Relaxed point defects in GaAlSbAs (R3m)

Each is one defect in a periodic cell, named by the atoms that it adds and removes. Nearby atoms may have rearranged, and its site needn't be the most stable one. Unless it was free, the lattice is the bulk crystal's, which may come from another functional.

One As vacancy (Al12As11Ga12Sb12, charge -3), loosely relaxed in r2SCAN:
47
Lattice="-8.3877 2.4213 -6.8504 -2.0969 -8.4746 -6.8504 -10.4846 1.2107 6.8504" pbc="T T T"
Al -10.471 -3.69 -10.426
Sb -12.542 -4.862 -9.302
Sb -8.411 -4.858 -9.277
Ga -16.836 -4.806 -6.981
Ga -4.162 -4.881 -6.843
Ga -14.644 -1.188 -6.808
Ga -10.486 -1.219 -6.803
Ga -12.391 -4.992 -6.504
Ga -8.548 -4.932 -6.431
As -14.755 -6.031 -6.14
As -16.784 -2.426 -6.071
As -12.585 -2.424 -6.074
As -10.444 1.231 -6.101
As -6.213 -6.055 -6.028
As -8.348 -2.349 -6.023
Al -10.468 -6.046 -4.942
Al -14.694 -6.088 -3.672
Al -6.255 -6.127 -3.553
Al -16.831 -2.454 -3.561
Al -12.518 -2.417 -3.618
Al -4.215 -2.433 -3.609
Al -10.426 1.249 -3.597
Al -14.642 1.259 -3.622
Al -6.336 1.251 -3.579
Al -8.431 -2.356 -3.548
Sb -8.595 -7.127 -2.88
Sb -10.467 -3.881 -2.874
Sb -14.663 -3.641 -2.665
Sb -16.777 0.019 -2.667
Sb -6.313 -3.649 -2.626
Sb -2.101 -3.648 -2.631
Sb -12.558 0.012 -2.644
Sb -4.211 0.005 -2.632
Sb -8.389 0.047 -2.459
Ga -10.484 -3.697 -0.125
Ga -16.79 0.045 0.007
Ga -12.591 -0.001 0.015
Ga -4.198 0.001 0.048
Ga -8.426 0.251 0.34
As -10.51 -1.281 0.709
As -12.535 -4.882 0.766
As -14.691 -1.22 0.766
As -6.296 -1.207 0.773
As -16.788 2.477 0.763
Al -10.525 -1.204 3.177
Sb -10.322 1.306 3.931
Ga -10.468 1.22 6.682

One As vacancy (Al12As11Ga12Sb12, charge +1), loosely relaxed in r2SCAN:
47
Lattice="-8.3877 2.4213 -6.8504 -2.0969 -8.4746 -6.8504 -10.4846 1.2107 6.8504" pbc="T T T"
Al -10.375 -3.604 -10.448
Sb -12.493 -4.834 -9.5
Sb -8.441 -4.872 -9.228
Ga -13.051 -4.56 -6.986
Ga -16.883 -4.809 -6.894
Ga -4.205 -4.842 -6.835
Ga -14.723 -1.235 -6.826
Ga -10.436 -1.191 -6.849
Ga -6.294 -1.222 -6.838
Ga -8.627 -4.977 -6.421
As -14.793 -6.056 -6.101
As -12.594 -2.337 -6.052
As -10.428 1.246 -6.137
As -6.293 -6.045 -6.036
As -16.818 -2.451 -6.016
As -8.381 -2.424 -6.035
Al -10.181 -5.876 -4.151
Al -10.461 1.227 -3.663
Al -14.621 -6.05 -3.63
Al -6.25 -6.076 -3.588
Al -12.589 -2.438 -3.594
Al -8.384 -2.374 -3.586
Al -4.197 -2.423 -3.609
Al -14.698 1.21 -3.594
Al -6.217 1.293 -3.601
Al -16.858 -2.472 -3.51
Sb -8.411 -7.229 -2.712
Sb -10.463 -3.667 -2.708
Sb -12.559 0.012 -2.695
Sb -8.339 0.074 -2.65
Sb -14.695 -3.634 -2.632
Sb -6.299 -3.639 -2.622
Sb -2.07 -3.584 -2.644
Sb -16.786 -0.017 -2.633
Sb -4.143 0.002 -2.647
Ga -12.518 -7.221 -0.142
Ga -8.382 -0.558 -0.14
Ga -12.595 -0.003 -0.058
Ga -10.505 -3.74 -0.039
Ga -4.156 0.034 -0.001
As -10.549 -1.304 0.749
As -12.588 -4.861 0.773
As -6.227 -1.261 0.798
As -14.671 -1.207 0.774
As -16.801 2.422 0.768
Al -10.453 -1.161 3.22
Sb -10.246 1.349 3.933

One As vacancy (Al12As11Ga12Sb12, charge -1), relaxed in r2SCAN:
47
Lattice="-8.3877 2.4213 -6.8504 -2.0969 -8.4746 -6.8504 -10.4846 1.2107 6.8504" pbc="T T T"
Al -10.488 -3.621 -10.424
Sb -8.447 -4.875 -9.338
Sb -12.578 -4.815 -9.305
Ga -16.853 -4.827 -6.977
Ga -4.192 -4.859 -6.838
Ga -14.668 -1.204 -6.81
Ga -10.499 -1.197 -6.784
Ga -6.303 -1.203 -6.839
Ga -8.487 -4.9 -6.592
Ga -12.431 -4.908 -6.537
As -14.746 -6.027 -6.13
As -16.805 -2.443 -6.093
As -12.605 -2.393 -6.054
As -10.445 1.238 -6.062
As -6.267 -6.066 -6.031
As -8.39 -2.392 -6.031
Al -10.463 -6.043 -5.15
Al -14.624 -6.026 -3.673
Al -6.314 -6.116 -3.562
Al -16.843 -2.458 -3.596
Al -12.521 -2.387 -3.596
Al -8.454 -2.413 -3.562
Al -4.201 -2.422 -3.615
Al -6.284 1.204 -3.576
Al -14.615 1.25 -3.598
Al -10.373 1.279 -3.561
Sb -8.707 -7.14 -2.878
Sb -10.538 -3.971 -2.876
Sb -14.686 -3.609 -2.65
Sb -16.757 -0.012 -2.651
Sb -6.333 -3.657 -2.62
Sb -2.079 -3.582 -2.61
Sb -12.522 0.035 -2.621
Sb -4.142 -0.004 -2.612
Sb -8.363 -0.008 -2.462
Ga -12.555 -7.249 -0.06
Ga -10.508 -3.711 -0.121
Ga -12.563 0.01 0.035
Ga -4.193 -0.013 0.064
Ga -8.374 0.16 0.306
As -10.498 -1.284 0.723
As -12.584 -4.86 0.782
As -14.692 -1.219 0.768
As -6.279 -1.243 0.795
As -16.791 2.424 0.779
Al -10.436 -1.174 3.18
Sb -10.254 1.347 4.024

One As vacancy (Al12As11Ga12Sb12, charge -2, atomic moments summing to 0.5 μB), loosely relaxed in r2SCAN:
47
Lattice="-8.3877 2.4213 -6.8504 -2.0969 -8.4746 -6.8504 -10.4846 1.2107 6.8504" pbc="T T T"
Al -10.481 -3.65 -10.423
Sb -8.43 -4.869 -9.312
Sb -12.563 -4.833 -9.309
Ga -16.848 -4.814 -6.981
Ga -4.177 -4.868 -6.835
Ga -14.656 -1.198 -6.806
Ga -10.492 -1.208 -6.792
Ga -6.303 -1.187 -6.837
Ga -12.423 -4.945 -6.531
Ga -8.506 -4.911 -6.522
As -14.753 -6.025 -6.134
As -16.793 -2.434 -6.08
As -12.594 -2.408 -6.061
As -10.448 1.234 -6.075
As -6.237 -6.06 -6.029
As -8.367 -2.371 -6.027
Al -10.447 -6.033 -5.114
Al -14.667 -6.043 -3.672
Al -6.292 -6.121 -3.557
Al -16.838 -2.456 -3.578
Al -12.515 -2.399 -3.603
Al -8.447 -2.391 -3.555
Al -4.212 -2.43 -3.611
Al -6.307 1.223 -3.576
Al -14.624 1.258 -3.605
Al -10.397 1.264 -3.574
Sb -8.662 -7.123 -2.885
Sb -10.501 -3.94 -2.878
Sb -14.673 -3.615 -2.652
Sb -16.757 0.001 -2.654
Sb -6.326 -3.654 -2.619
Sb -2.092 -3.608 -2.619
Sb -12.535 0.026 -2.625
Sb -4.173 -0.004 -2.619
Sb -8.373 0.012 -2.462
Ga -12.565 -7.253 -0.104
Ga -10.495 -3.707 -0.124
Ga -12.573 0.006 0.031
Ga -4.198 -0.007 0.058
Ga -8.399 0.192 0.316
As -10.499 -1.284 0.716
As -12.559 -4.867 0.777
As -14.687 -1.217 0.77
As -6.288 -1.227 0.788
As -16.788 2.45 0.772
Al -10.472 -1.202 3.178
Sb -10.317 1.311 3.997

One Sb vacancy (Al12As12Ga12Sb11, charge +3), loosely relaxed in r2SCAN:
47
Lattice="-8.3877 2.4213 -6.8504 -2.0969 -8.4746 -6.8504 -10.4846 1.2107 6.8504" pbc="T T T"
Al -10.815 -3.423 -10.658
Sb -12.514 -4.922 -9.46
Ga -16.727 -4.873 -6.884
Ga -12.58 -4.806 -6.813
Ga -4.213 -4.799 -6.843
Ga -10.542 -1.231 -6.82
Ga -8.378 -4.837 -6.337
As -16.806 -2.437 -6.179
As -14.649 -6.056 -6.11
As -10.489 -6.058 -6.07
As -6.255 -6.083 -6.077
As -12.617 -2.414 -6.08
As -8.393 -2.375 -6.079
As -10.493 1.202 -6.115
Al -16.486 -2.248 -3.812
Al -6.277 0.825 -3.803
Al -14.645 -6.08 -3.675
Al -10.539 1.176 -3.681
Al -6.239 -6.078 -3.597
Al -10.441 -6.031 -3.59
Al -12.63 -2.426 -3.626
Al -8.389 -2.373 -3.599
Al -4.204 -2.422 -3.616
Al -14.71 1.177 -3.626
Sb -8.359 -7.292 -2.662
Sb -10.503 -3.597 -2.664
Sb -6.302 -3.637 -2.67
Sb -14.732 -3.695 -2.631
Sb -2.061 -3.606 -2.614
Sb -16.861 -0.006 -2.631
Sb -12.614 -0.014 -2.648
Sb -4.151 0.025 -2.614
Sb -8.421 0.087 -2.614
Ga -10.486 -3.57 -0.036
Ga -6.298 -3.632 -0.041
Ga -16.746 -0.033 0.007
Ga -12.569 0.009 -0.019
Ga -8.358 -0.017 0.034
Ga -4.236 -0.042 0.031
Ga -0.036 -0.018 -0.022
As -12.559 -4.841 0.681
As -10.476 -1.181 0.741
As -16.768 2.444 0.686
As -14.651 -1.193 0.777
As -6.303 -1.239 0.77
Al -10.5 -1.166 3.176
Sb -10.457 1.228 4.194

One Sb vacancy (Al12As12Ga12Sb11, charge -3), loosely relaxed in r2SCAN:
47
Lattice="-8.3877 2.4213 -6.8504 -2.0969 -8.4746 -6.8504 -10.4846 1.2107 6.8504" pbc="T T T"
Al -8.123 -6.765 -10.411
Al -9.922 -3.647 -10.417
Sb -12.3 -4.772 -9.517
Ga -8.324 -4.809 -7.483
Ga -16.802 -4.826 -6.869
Ga -12.538 -4.871 -6.848
Ga -20.899 -4.8 -6.827
Ga -14.788 -1.271 -6.797
Ga -10.457 -1.189 -6.845
As -14.669 -6.044 -6.073
As -10.388 -5.996 -6.131
As -6.288 -6.049 -6.097
As -12.61 -2.416 -6.082
As -8.384 -2.421 -6.099
As -10.45 1.232 -6.074
As -16.891 -2.487 -5.917
Al -6.144 -6.127 -3.653
Al -10.337 -5.968 -3.661
Al -8.376 -2.257 -3.654
Al -14.632 -6.041 -3.582
Al -12.773 -2.451 -3.615
Al -4.261 -2.458 -3.613
Al -14.8 1.061 -3.617
Al -10.417 1.25 -3.604
Al -17.841 -3.033 -3.377
Sb -8.309 -7.367 -2.683
Sb -15.031 -3.582 -2.706
Sb -2.116 -3.614 -2.665
Sb -10.532 -3.511 -2.683
Sb -16.908 -0.327 -2.705
Sb -4.188 -0.023 -2.665
Sb -8.188 0.208 -2.665
Sb -6.39 -3.69 -2.636
Sb -12.576 0.004 -2.645
Ga -14.687 -3.688 -0.056
Ga -16.829 0.023 -0.053
Ga -10.484 -3.66 -0.017
Ga -12.601 -0.007 0.037
Ga -4.16 0.018 0.004
Ga -8.394 0.056 0.006
As -12.573 -4.801 0.803
As -14.709 -1.228 0.764
As -10.477 -1.202 0.775
As -6.299 -1.233 0.768
As -16.736 2.412 0.804
Al -10.451 -1.175 3.266
Sb -10.366 1.28 4.201

One Sb vacancy (Al12As12Ga12Sb11, charge +1), loosely relaxed in r2SCAN:
47
Lattice="-8.3877 2.4213 -6.8504 -2.0969 -8.4746 -6.8504 -10.4846 1.2107 6.8504" pbc="T T T"
Al -8.369 -6.762 -10.489
Al -10.01 -3.871 -10.487
Sb -12.346 -4.873 -9.533
Ga -16.766 -4.837 -6.904
Ga -12.583 -4.836 -6.868
Ga -10.533 -1.215 -6.914
Ga -14.724 -1.234 -6.835
Ga -6.27 -1.206 -6.829
Ga -8.36 -4.832 -6.395
As -10.477 1.213 -6.154
As -10.476 -6.05 -6.074
As -6.244 -6.097 -6.086
As -14.668 -6.041 -6.097
As -16.827 -2.449 -6.078
As -12.616 -2.423 -6.104
As -8.401 -2.365 -6.087
Al -14.76 1.088 -3.65
Al -10.517 1.197 -3.686
Al -14.668 -6.059 -3.623
Al -6.161 -6.097 -3.603
Al -10.373 -5.987 -3.586
Al -17.281 -2.698 -3.619
Al -12.734 -2.426 -3.649
Al -4.225 -2.44 -3.603
Al -8.366 -2.292 -3.604
Sb -8.315 -7.356 -2.694
Sb -2.069 -3.756 -2.712
Sb -14.91 -3.629 -2.651
Sb -10.534 -3.521 -2.692
Sb -4.286 0.084 -2.71
Sb -8.308 0.212 -2.681
Sb -6.349 -3.664 -2.641
Sb -16.89 -0.184 -2.648
Sb -12.607 -0.01 -2.648
Ga -12.562 -7.249 -0.057
Ga -10.476 -3.622 -0.053
Ga -4.218 -0.041 -0.062
Ga -14.663 -3.616 0.02
Ga -12.571 0.01 0.007
Ga -8.385 -0.008 -0.017
As -6.308 -1.235 0.746
As -12.513 -4.862 0.755
As -14.663 -1.203 0.788
As -10.475 -1.203 0.754
As -16.763 2.489 0.752
Al -10.492 -1.189 3.227
Sb -10.428 1.249 4.16

One Sb vacancy (Al12As12Ga12Sb11, charge -1), loosely relaxed in r2SCAN:
47
Lattice="-8.3877 2.4213 -6.8504 -2.0969 -8.4746 -6.8504 -10.4846 1.2107 6.8504" pbc="T T T"
Al -8.095 -6.746 -10.546
Al -9.9 -3.863 -9.926
Sb -12.465 -4.751 -9.536
Ga -8.718 -4.575 -7.303
Ga -16.794 -4.871 -6.948
Ga -12.647 -4.845 -6.869
Ga -6.326 -1.262 -6.904
Ga -10.508 -1.109 -6.859
Ga -20.903 -4.796 -6.807
Ga -14.721 -1.248 -6.844
Ga -4.167 -4.927 -6.747
As -6.444 -5.963 -6.252
As -14.708 -6.061 -6.08
As -10.519 -5.99 -6.117
As -16.8 -2.505 -6.059
As -12.601 -2.402 -6.094
As -8.444 -2.336 -6.064
As -10.486 1.293 -6.089
Al -6.287 -6.069 -3.766
Al -14.805 1.017 -3.667
Al -14.619 -6.113 -3.603
Al -10.369 -5.938 -3.641
Al -17.275 -3.065 -3.609
Al -4.229 -2.484 -3.615
Al -12.683 -2.427 -3.632
Al -8.366 -2.214 -3.594
Al -10.466 1.279 -3.624
Sb -8.356 -7.397 -2.751
Sb -6.381 -3.678 -2.665
Sb -2.075 -3.67 -2.656
Sb -16.905 -0.396 -2.72
Sb -12.587 0.01 -2.652
Sb -4.206 -0.017 -2.69
Sb -8.195 0.31 -2.704
Sb -14.788 -3.689 -2.602
Sb -10.501 -3.505 -2.622
Ga -12.592 -0.019 0.02
Ga -8.396 0.062 -0.042
Ga -4.215 0.051 -0.032
Ga -10.478 -3.648 0.056
As -6.319 -1.228 0.729
As -16.733 2.384 0.718
As -14.683 -1.25 0.775
As -10.462 -1.187 0.775
As -12.427 -4.899 1.06
Al -10.434 -1.202 3.265
Sb -10.365 1.254 4.217

One Sb vacancy (Al12As12Ga12Sb11, charge +2, atomic moments summing to 0.3 μB), relaxed in r2SCAN:
47
Lattice="-8.3877 2.4213 -6.8504 -2.0969 -8.4746 -6.8504 -10.4846 1.2107 6.8504" pbc="T T T"
Al -10.471 -3.579 -10.581
Sb -12.453 -4.888 -9.489
Ga -16.744 -4.843 -6.91
Ga -10.536 -1.216 -6.853
Ga -12.585 -4.824 -6.835
Ga -14.705 -1.223 -6.844
Ga -8.372 -4.832 -6.378
As -10.483 -6.056 -6.075
As -6.251 -6.087 -6.086
As -14.662 -6.045 -6.102
As -16.819 -2.445 -6.128
As -12.616 -2.418 -6.089
As -8.395 -2.369 -6.085
As -10.479 1.212 -6.123
Al -16.981 -2.539 -3.673
Al -10.517 1.192 -3.672
Al -6.239 1.206 -3.729
Al -14.635 -6.057 -3.645
Al -6.211 -6.086 -3.61
Al -10.395 -6 -3.592
Al -12.689 -2.414 -3.638
Al -4.239 -2.442 -3.619
Al -8.372 -2.336 -3.609
Al -14.729 1.113 -3.638
Sb -8.335 -7.338 -2.69
Sb -10.52 -3.548 -2.69
Sb -14.818 -3.652 -2.641
Sb -6.335 -3.661 -2.639
Sb -2.071 -3.618 -2.648
Sb -16.867 -0.107 -2.642
Sb -12.598 -0.008 -2.641
Sb -4.169 0.023 -2.646
Sb -8.362 0.136 -2.641
Ga -10.47 -3.601 -0.06
Ga -14.683 -3.601 0.006
Ga -16.75 -0.016 0.006
Ga -12.568 0.01 0.001
Ga -8.373 -0.016 0.012
Ga -4.22 -0.042 -0.002
As -12.54 -4.842 0.689
As -10.474 -1.197 0.748
As -16.757 2.46 0.69
As -14.657 -1.199 0.78
As -6.302 -1.239 0.762
Al -10.472 -1.166 3.205
Sb -10.424 1.25 4.174
Ga -10.489 1.211 6.804

One Sb vacancy (Al12As12Ga12Sb11, charge -2, atomic moments summing to 0.4 μB), loosely relaxed in r2SCAN:
47
Lattice="-8.3877 2.4213 -6.8504 -2.0969 -8.4746 -6.8504 -10.4846 1.2107 6.8504" pbc="T T T"
Al -8.096 -6.752 -10.492
Al -9.804 -3.801 -10.096
Sb -12.36 -4.76 -9.526
Ga -8.622 -4.653 -7.407
Ga -16.804 -4.863 -6.916
Ga -12.611 -4.864 -6.862
Ga -6.332 -1.24 -6.893
Ga -4.178 -4.931 -6.824
Ga -20.912 -4.788 -6.811
Ga -14.743 -1.257 -6.828
Ga -10.479 -1.136 -6.845
As -6.384 -5.996 -6.192
As -14.702 -6.057 -6.078
As -10.486 -5.996 -6.103
As -12.605 -2.409 -6.093
As -8.419 -2.371 -6.067
As -10.474 1.271 -6.075
As -16.844 -2.498 -6.022
Al -6.203 -6.098 -3.725
Al -14.63 -6.08 -3.596
Al -10.362 -5.954 -3.638
Al -17.503 -3.016 -3.574
Al -4.231 -2.487 -3.609
Al -12.728 -2.435 -3.632
Al -8.369 -2.226 -3.614
Al -14.795 1.041 -3.649
Al -10.439 1.268 -3.609
Sb -8.326 -7.381 -2.723
Sb -6.384 -3.686 -2.654
Sb -2.08 -3.664 -2.651
Sb -14.909 -3.634 -2.663
Sb -10.52 -3.504 -2.652
Sb -16.901 -0.351 -2.712
Sb -4.195 -0.03 -2.676
Sb -8.184 0.271 -2.68
Sb -12.58 0.009 -2.647
Ga -10.502 -3.656 0.017
Ga -12.603 -0.019 0.03
Ga -4.192 0.041 -0.011
Ga -8.408 0.062 -0.013
As -6.315 -1.23 0.742
As -14.694 -1.252 0.773
As -10.476 -1.2 0.777
As -16.744 2.397 0.75
As -12.499 -4.851 0.965
Al -10.447 -1.186 3.268
Sb -10.373 1.266 4.22

One Ga vacancy (Al12As12Ga11Sb12, charge -3), relaxed in r2SCAN:
47
Lattice="-8.3877 2.4213 -6.8504 -2.0969 -8.4746 -6.8504 -10.4846 1.2107 6.8504" pbc="T T T"
Al -10.463 -3.584 -10.578
Sb -12.546 -4.856 -9.545
Sb -8.396 -4.851 -9.524
Ga -12.574 -4.873 -6.881
Ga -8.336 -4.815 -6.861
Ga -16.812 -4.918 -6.802
Ga -14.705 -1.227 -6.842
Ga -10.543 -1.132 -6.806
As -14.657 -6.06 -6.09
As -6.245 -6.069 -6.109
As -10.445 -6.032 -6.096
As -12.597 -2.457 -6.094
As -16.791 -2.432 -6.096
As -8.378 -2.378 -6.11
As -10.413 1.249 -6.143
Al -8.404 -2.417 -3.651
Al -10.521 1.185 -3.724
Al -6.235 1.199 -3.727
Al -14.554 -6.143 -3.616
Al -10.602 -6.126 -3.624
Al -6.291 -6.076 -3.65
Al -12.593 -2.452 -3.624
Al -16.761 -2.417 -3.627
Al -4.171 -2.412 -3.626
Al -14.707 1.212 -3.625
Sb -6.292 -3.636 -2.664
Sb -8.378 0.029 -2.695
Sb -8.409 -7.247 -2.647
Sb -14.683 -3.681 -2.637
Sb -10.478 -3.666 -2.649
Sb -2.071 -3.626 -2.63
Sb -16.815 0.016 -2.637
Sb -12.593 -0.01 -2.643
Sb -4.171 0.013 -2.63
Ga -10.567 -3.629 0.046
Ga -4.151 -0.091 0.044
Ga -12.598 -0.012 0.016
Ga -8.407 0.019 -0.03
Ga -14.548 -3.66 0.052
Ga -16.732 0.121 0.052
As -12.53 -4.973 0.698
As -16.86 2.526 0.699
As -14.691 -1.221 0.763
As -10.477 -1.192 0.76
As -6.326 -1.208 0.756
Al -10.498 -1.065 3.234
Sb -10.474 1.212 4.482

One Al vacancy (Al11As12Ga12Sb12, charge -3), relaxed in r2SCAN:
47
Lattice="-8.3877 2.4213 -6.8504 -2.0969 -8.4746 -6.8504 -10.4846 1.2107 6.8504" pbc="T T T"
Al -10.499 -3.642 -10.514
Sb -8.395 -4.851 -9.51
Sb -12.601 -4.838 -9.498
Ga -16.733 -4.845 -6.991
Ga -4.195 -4.868 -6.859
Ga -6.305 -1.206 -6.859
Ga -12.482 -4.918 -6.822
Ga -8.472 -4.891 -6.829
Ga -14.664 -1.207 -6.823
Ga -10.498 -1.236 -6.837
As -6.3 -6.051 -6.06
As -14.66 -6.049 -6.079
As -12.569 -2.45 -6.053
As -16.763 -2.42 -6.087
As -8.386 -2.431 -6.059
As -10.493 1.203 -6.094
As -10.457 -6.043 -5.841
Al -6.302 1.197 -3.666
Al -14.593 -6.123 -3.597
Al -6.397 -6.117 -3.572
Al -12.44 -2.492 -3.563
Al -8.491 -2.487 -3.57
Al -16.76 -2.417 -3.631
Al -4.198 -2.43 -3.627
Al -10.482 1.206 -3.626
Al -14.663 1.358 -3.562
Sb -8.708 -7.049 -2.761
Sb -10.453 -4.027 -2.761
Sb -14.656 -3.646 -2.67
Sb -2.08 -3.638 -2.658
Sb -16.775 0.02 -2.67
Sb -12.593 -0.014 -2.667
Sb -4.189 0.008 -2.659
Sb -6.294 -3.639 -2.646
Sb -8.387 -0.025 -2.647
Ga -10.462 -3.606 -0.14
Ga -12.553 0.013 -0.007
Ga -4.219 -0.001 0.012
Ga -8.402 0.115 0.029
As -12.56 -4.844 0.735
As -16.765 2.435 0.733
As -14.668 -1.212 0.756
As -10.471 -1.205 0.769
As -6.304 -1.191 0.798
Al -10.498 -1.105 3.251
Sb -10.24 1.35 4.104
Ga -10.509 1.194 6.718

One Al vacancy (Al11As12Ga12Sb12, charge -2, atomic moments summing to 0.5 μB), relaxed in r2SCAN:
47
Lattice="-8.3877 2.4213 -6.8504 -2.0969 -8.4746 -6.8504 -10.4846 1.2107 6.8504" pbc="T T T"
Al -10.505 -3.598 -10.492
Sb -8.425 -4.868 -9.514
Sb -12.637 -4.801 -9.509
Ga -16.75 -4.852 -6.978
Ga -4.208 -4.864 -6.85
Ga -6.311 -1.217 -6.852
Ga -12.482 -4.904 -6.846
Ga -8.485 -4.9 -6.845
Ga -14.666 -1.21 -6.818
Ga -10.493 -1.226 -6.832
As -6.322 -6.055 -6.073
As -14.654 -6.037 -6.101
As -8.4 -2.45 -6.073
As -16.769 -2.424 -6.094
As -12.57 -2.441 -6.061
As -10.47 1.213 -6.093
As -10.475 -6.055 -5.875
Al -6.449 -6.115 -3.596
Al -14.565 -6.043 -3.633
Al -12.459 -2.456 -3.573
Al -8.512 -2.54 -3.597
Al -16.792 -2.434 -3.642
Al -4.201 -2.428 -3.638
Al -10.433 1.235 -3.621
Al -6.272 1.17 -3.642
Al -14.639 1.326 -3.572
Sb -8.776 -7.097 -2.748
Sb -10.531 -4.062 -2.748
Sb -14.67 -3.608 -2.659
Sb -2.06 -3.577 -2.65
Sb -8.378 -0.081 -2.659
Sb -16.747 -0.008 -2.661
Sb -12.553 0.009 -2.664
Sb -4.127 0.001 -2.65
Sb -6.315 -3.654 -2.642
Ga -10.473 -3.614 -0.126
Ga -12.566 -7.258 -0.037
Ga -12.547 0.017 -0.004
Ga -4.204 -0.005 0.019
Ga -8.384 0.106 0.004
As -10.455 -1.203 0.747
As -12.573 -4.825 0.759
As -14.67 -1.21 0.751
As -6.293 -1.198 0.789
As -16.755 2.414 0.758
Al -10.416 -1.119 3.216
Sb -10.244 1.35 4.165

One interstitial As atom (Al12As13Ga12Sb12, charge +1), relaxed in r2SCAN:
49
Lattice="-8.3877 2.4213 -6.8504 -2.0969 -8.4746 -6.8504 -10.4846 1.2107 6.8504" pbc="T T T"
Al -10.488 -3.618 -10.474
Sb -12.593 -4.866 -9.567
Sb -8.406 -4.829 -9.485
As -8.97 1.032 -7.304
Ga -12.547 -4.949 -6.901
Ga -16.504 -4.79 -6.888
Ga -4.263 -4.833 -6.9
Ga -10.727 -1.448 -6.884
Ga -8.4 -4.822 -6.833
Ga -20.284 -4.421 -6.56
As -14.58 -6.126 -6.113
As -10.468 -6.061 -6.058
As -6.311 -6.058 -6.117
As -12.743 -2.592 -6.112
As -16.77 -2.389 -6.109
As -8.471 -2.396 -6.117
As -11.061 0.94 -6.105
Al -6.303 -6.055 -3.669
Al -14.789 -6.029 -3.666
Al -12.642 -2.464 -3.665
Al -4.267 -2.455 -3.68
Al -8.432 -2.414 -3.67
Al -14.743 1.205 -3.676
Al -10.569 1.191 -3.699
Al -10.46 -6.068 -3.568
Al -16.819 -2.392 -3.646
Al -6.274 1.248 -3.642
Sb -8.423 0.037 -2.764
Sb -8.357 -7.289 -2.661
Sb -14.74 -3.632 -2.673
Sb -10.523 -3.626 -2.688
Sb -6.353 -3.644 -2.682
Sb -2.17 -3.628 -2.676
Sb -16.854 0.037 -2.694
Sb -12.656 -0.031 -2.708
Sb -4.248 -0.042 -2.681
Ga -10.399 -3.516 -0.064
Ga -12.672 -0.038 -0.064
Ga -4.46 0.037 -0.074
Ga -16.868 0.07 -0.055
Ga -8.463 0.057 -0.091
Ga -6.344 -3.625 -0.041
As -14.76 -1.202 0.717
As -6.454 -1.207 0.72
As -10.518 -1.147 0.665
As -12.498 -4.579 0.78
As -16.377 2.478 0.784
Al -10.558 -1.227 3.109
Sb -10.599 1.193 4.12

One interstitial As atom (Al12As13Ga12Sb12, charge +3), relaxed in r2SCAN:
49
Lattice="-8.3877 2.4213 -6.8504 -2.0969 -8.4746 -6.8504 -10.4846 1.2107 6.8504" pbc="T T T"
Ga -10.464 -6.048 -13.631
Al -10.407 -3.599 -10.474
Sb -8.351 -4.905 -9.521
Sb -12.522 -4.819 -9.516
Ga -8.331 -4.858 -6.889
Ga -12.549 -4.834 -6.885
Ga -10.458 -1.177 -6.882
Ga -16.785 -4.869 -6.82
Ga -4.164 -4.852 -6.776
As -16.762 -2.431 -6.167
As -8.377 -2.431 -6.188
As -14.672 -6.059 -6.085
As -10.418 -6.086 -6.147
As -6.266 -6.062 -6.107
As -12.56 -2.373 -6.141
As -10.466 1.216 -6.106
As -12.533 -4.853 -3.926
Al -8.329 -2.412 -3.772
Al -10.267 -6.18 -3.676
Al -6.232 -6.057 -3.664
Al -4.226 -2.453 -3.672
Al -16.829 -2.42 -3.744
Al -12.565 -2.197 -3.668
Al -14.7 1.175 -3.679
Al -10.445 1.247 -3.662
Al -6.334 1.167 -3.677
Al -14.849 -6.154 -3.623
Sb -6.319 -3.663 -2.673
Sb -2.108 -3.588 -2.662
Sb -16.774 -0.027 -2.679
Sb -8.423 -0.042 -2.677
Sb -8.25 -7.34 -2.606
Sb -14.705 -3.596 -2.615
Sb -10.433 -3.619 -2.627
Sb -4.299 -0.07 -2.599
Sb -12.557 0.138 -2.601
Ga -10.5 -3.666 0.04
Ga -6.293 -3.611 -0.034
Ga -16.772 -0.018 -0.038
Ga -12.59 -0.014 0.034
Ga -8.36 -0.044 -0.039
Ga -4.183 -0.008 0.035
As -14.679 -1.207 0.735
As -10.472 -1.229 0.681
As -6.275 -1.215 0.744
As -16.764 2.388 0.729
As -12.559 -4.847 0.769
Al -10.478 -1.292 3.104
Sb -10.477 1.136 4.233

One interstitial As atom (Al12As13Ga12Sb12, charge -1), loosely relaxed in r2SCAN:
49
Lattice="-8.3877 2.4213 -6.8504 -2.0969 -8.4746 -6.8504 -10.4846 1.2107 6.8504" pbc="T T T"
Al -10.533 -3.613 -10.496
Sb -8.456 -4.88 -9.508
Sb -12.62 -4.828 -9.514
Ga -6.604 -1.191 -6.977
Ga -4.455 -5.054 -6.895
Ga -16.857 -4.851 -6.87
Ga -8.485 -4.887 -6.857
Ga -12.587 -4.74 -6.861
Ga -14.85 -1.309 -6.827
Ga -10.62 -1.242 -6.785
As -6.473 -6.283 -6.101
As -10.545 -6.056 -6.107
As -14.659 -5.889 -6.109
As -16.935 -2.461 -6.06
As -8.589 -2.47 -6.067
As -10.49 1.203 -6.128
As -12.689 -2.387 -6.022
As -5.29 -2.93 -5.918
Al -10.542 -6.056 -3.653
Al -14.708 -6.037 -3.655
Al -4.118 -2.466 -3.73
Al -10.472 1.239 -3.688
Al -6.307 1.174 -3.668
Al -6.349 -6.058 -3.646
Al -8.362 -2.471 -3.615
Al -16.857 -2.438 -3.615
Al -12.609 -2.412 -3.57
Al -14.708 1.219 -3.648
Sb -8.443 -7.259 -2.662
Sb -14.737 -3.621 -2.65
Sb -4.208 -0.056 -2.719
Sb -16.85 0.024 -2.739
Sb -8.403 -0.021 -2.687
Sb -12.569 0.056 -2.716
Sb -2.114 -3.655 -2.552
Sb -10.503 -3.641 -2.648
Sb -6.256 -3.649 -2.588
Ga -4.256 -0.157 -0.053
Ga -12.306 0.305 -0.127
Ga -10.608 -3.589 -0.008
Ga -8.275 0.002 -0.036
Ga -0.038 -0.001 -0.02
As -12.702 -4.85 0.738
As -10.323 -1.152 0.682
As -16.819 2.388 0.728
As -6.306 -1.304 0.753
As -13.329 -1.489 0.965
Al -10.579 -1.204 3.129
Sb -10.527 1.198 4.171
